Relaxed surfaces of ZnSnO3 (R3c)

Miller indices refer to the conventional cell with roughly a = 5.4 Å, c = 14.2 Å. A slab's termination, or an adsorbate's site, needn't be the most stable one. Unless it was free, the lattice is the bulk crystal's, which may come from another functional.

A (01-15) slab (60 O, 20 Sn and 20 Zn atoms), relaxed in r2SCAN with the first 38 atoms held:
100
Lattice="9.3083 0 0 -2.9839 10.1092 0 0 0 26.2252" pbc="T T F"
O 6.481 3.776 10.98
O 4.989 8.83 10.98
Zn 3.515 1.038 11.213
Zn 2.023 6.092 11.213
Sn 0.216 0.064 11.427
Sn -1.276 5.118 11.427
O 1.612 1.555 11.493
O 0.12 6.609 11.493
O 5.735 0.909 11.918
O 4.243 5.964 11.918
O -0.145 3.589 12.174
O -1.637 8.644 12.174
Zn 5.186 4.278 12.408
Zn 3.694 9.333 12.408
Sn 1.887 3.304 12.621
Sn 0.395 8.359 12.621
O 3.868 2.81 12.687
O 2.376 7.865 12.687
O 8.471 0.537 13.113
O 6.98 5.591 13.113
O 3.497 0.148 13.369
O 2.005 5.202 13.369
Zn 8.348 2.464 13.602
Zn 6.856 7.519 13.602
Sn 5.049 1.49 13.816
Sn 3.557 6.545 13.816
O 6.444 2.981 13.882
O 4.952 8.036 13.882
O 1.259 2.335 14.307
O -0.233 7.39 14.307
O 4.687 5.016 14.563
O 3.195 10.07 14.563
Zn 2.202 0.65 14.797
Zn 0.71 5.704 14.797
Sn 6.719 4.731 15.01
Sn 5.227 9.785 15.01
O -0.608 4.237 15.076
O -2.1 9.291 15.076
O -0.028 0.21 7.042
O 7.622 5.279 7.084
O 4.286 3.316 7.264
Zn 4.97 1.565 7.748
O 3.55 0.057 7.807
Zn 6.127 4.286 7.83
O 1.953 5.191 7.772
Zn 3.404 6.432 7.905
Sn 1.601 0.486 8.003
Sn -0.022 5.53 7.999
Zn 4.932 9.61 8.135
O 4.807 7.689 8.21
O 6.688 2.489 8.305
O 0.135 7.481 8.522
O 1.641 2.387 8.58
O 3.093 10.094 8.775
Sn 3.214 3.663 8.931
O 4.577 5.208 9.079
Sn 1.607 8.793 9.066
O -1.934 9.583 9.622
O -0.386 4.556 9.668
O 4.333 2.118 9.833
O 2.73 7.257 9.805
Zn 0.363 2.817 10.025
Zn -1.148 7.869 10.033
Sn 6.425 1.935 10.191
Sn 4.922 6.965 10.171
O 8.376 1.389 10.354
O 6.878 6.494 10.363
O 2.236 4.161 10.721
O 0.678 9.245 10.768
O 3.91 1.976 15.48
Zn 3.642 3.89 15.615
O 2.528 6.933 15.576
Zn 2.193 8.807 15.669
O 6.802 6.578 15.808
O 8.404 1.451 15.918
Sn -0.941 7.947 16.246
Sn 0.554 2.943 16.272
O 2.007 4.36 16.407
O 0.518 9.516 16.418
O 5.999 3.672 16.628
O 4.529 8.76 16.641
O 0.192 6.443 16.865
O 1.715 1.377 17.235
Zn 5.644 7.201 17.252
Sn 3.759 1.273 17.359
Zn 7.202 2.155 17.353
Sn 2.086 6.164 17.645
O 5.71 0.866 17.702
O 4.227 5.921 17.828
O -2.125 8.381 17.819
O -0.586 3.208 17.875
Zn 0.466 0.12 18.065
Sn 5.302 4.333 18.4
O 2.33 8.066 18.447
Sn 3.726 9.37 18.375
O 3.954 2.896 18.529
Zn -0.572 4.96 18.761
O 8.151 0.352 19.023
O 6.849 5.135 19.2
O 1.218 5.347 19.177

A (10-14) slab (96 O, 32 Sn and 32 Zn atoms), relaxed in r2SCAN with the first 72 atoms held:
160
Lattice="10.5403 0 0 0 15.3454 0 0 0 25.399" pbc="T T F"
O 4.422 2.538 10.713
O 9.692 2.538 10.713
O 0.848 6.375 10.713
O 6.119 6.375 10.713
O 4.422 10.211 10.713
O 9.692 10.211 10.713
O 0.848 14.047 10.713
O 6.119 14.047 10.713
Zn 0 0.428 11.231
Zn 5.27 0.428 11.231
Zn 0 4.265 11.231
Zn 5.27 4.265 11.231
Zn 0 8.101 11.231
Zn 5.27 8.101 11.231
Zn 0 11.937 11.231
Zn 5.27 11.937 11.231
Sn 2.635 2.072 11.588
Sn 7.905 2.072 11.588
Sn 2.635 5.909 11.588
Sn 7.905 5.909 11.588
Sn 2.635 9.745 11.588
Sn 7.905 9.745 11.588
Sn 2.635 13.581 11.588
Sn 7.905 13.581 11.588
O 3.387 0.124 11.804
O 8.657 0.124 11.804
O 1.883 3.96 11.804
O 7.154 3.96 11.804
O 3.387 7.796 11.804
O 8.657 7.796 11.804
O 1.883 11.633 11.804
O 7.154 11.633 11.804
O 1.035 1.289 12.7
O 6.305 1.289 12.7
O 4.235 5.126 12.7
O 9.505 5.126 12.7
O 1.035 8.962 12.7
O 6.305 8.962 12.7
O 4.235 12.798 12.7
O 9.505 12.798 12.7
O 3.484 2.322 13.493
O 8.754 2.322 13.493
O 1.787 6.158 13.493
O 7.057 6.158 13.493
O 3.484 9.995 13.493
O 8.754 9.995 13.493
O 1.787 13.831 13.493
O 7.057 13.831 13.493
Zn 2.635 0.212 14.011
Zn 7.905 0.212 14.011
Zn 2.635 4.048 14.011
Zn 7.905 4.048 14.011
Zn 2.635 7.885 14.011
Zn 7.905 7.885 14.011
Zn 2.635 11.721 14.011
Zn 7.905 11.721 14.011
Sn 0 1.856 14.368
Sn 5.27 1.856 14.368
Sn 0 5.692 14.368
Sn 5.27 5.692 14.368
Sn 0 9.529 14.368
Sn 5.27 9.529 14.368
Sn 0 13.365 14.368
Sn 5.27 13.365 14.368
O 0.752 3.744 14.584
O 6.022 3.744 14.584
O 4.518 7.58 14.584
O 9.789 7.58 14.584
O 0.752 11.416 14.584
O 6.022 11.416 14.584
O 4.518 15.253 14.584
O 9.789 15.253 14.584
O 6.274 1.599 7.176
O 9.205 5.53 7.209
O 6.676 7.187 7.636
O 3.587 10.678 7.744
O 8.823 2.539 7.761
Zn 7.962 4.288 7.854
O 8.697 10.426 7.902
O 7.182 14.014 7.9
O 1.892 14.2 7.942
Zn 7.765 0.747 7.992
O 1.775 6.268 7.979
O 3.34 2.611 8.065
Zn 7.938 8.401 8.304
Zn 2.687 12.247 8.329
Zn 7.891 12.145 8.374
Zn 2.675 0.633 8.461
O 6.072 4.3 8.535
Zn 2.599 4.357 8.519
O 9.756 0.237 8.631
Sn 10.416 5.976 8.645
Sn 5.26 2.284 8.667
O 0.743 11.834 8.655
Sn 5.468 6.23 8.809
Zn 2.463 7.775 8.815
O 9.842 8.054 8.78
Sn 5.059 9.986 8.825
Sn 10.405 10.009 8.836
Sn 0.144 13.835 8.839
Sn 5.449 13.826 8.843
Sn 10.388 2.247 8.855
O 6.014 11.802 8.905
O 4.495 0.225 8.986
O 0.736 4.034 9.014
O 4.368 8.023 8.969
O 3.776 5.366 9.845
O 1.59 9.229 9.812
O 1.473 1.387 9.902
O 6.796 9.211 9.853
O 3.729 12.996 9.888
O 9.052 12.965 9.879
O 6.828 1.518 9.955
O 8.972 5.324 10
O 3.64 12.678 15.341
O 1.671 1.199 15.358
O 6.917 1.177 15.44
O 3.657 4.906 15.401
O 1.569 8.726 15.377
O 6.907 8.788 15.406
O 8.903 12.663 15.406
O 8.942 4.903 15.476
O 6.192 13.855 16.244
O 9.744 2.342 16.253
O 6.066 6.104 16.275
O 4.286 9.693 16.372
O 9.624 9.88 16.36
O 0.975 13.527 16.373
O 4.473 1.878 16.506
O 0.875 5.739 16.53
Zn 0.361 3.808 16.653
Zn 5.012 15.278 16.684
Sn 7.763 5.477 16.945
Sn 8.061 1.699 16.956
Zn 5.197 7.791 17.01
Zn 10.526 11.605 16.988
Sn 2.413 9.19 17.131
Sn 7.839 9.401 17.075
Sn 2.831 12.914 17.139
Sn 7.879 13.197 17.067
Sn 2.306 1.364 17.231
Sn 2.905 5.36 17.201
Zn 5.186 3.468 17.299
Zn 0.002 7.378 17.324
O 3.352 7.314 17.362
O 1.833 11.128 17.374
O 7.209 11.327 17.418
O 2.039 3.396 17.46
O 7.258 3.52 17.526
O 8.635 7.14 17.54
O 3.308 14.942 17.478
Zn 5.296 10.87 17.703
O 8.34 15.258 17.693
Zn 10.463 14.6 17.833
O 9.529 12.913 18.135
O 6.272 8.943 18.159
O 0.786 0.814 18.32
O 4.399 4.77 18.316
O 1.006 8.538 18.316
O 4.288 12.324 18.293
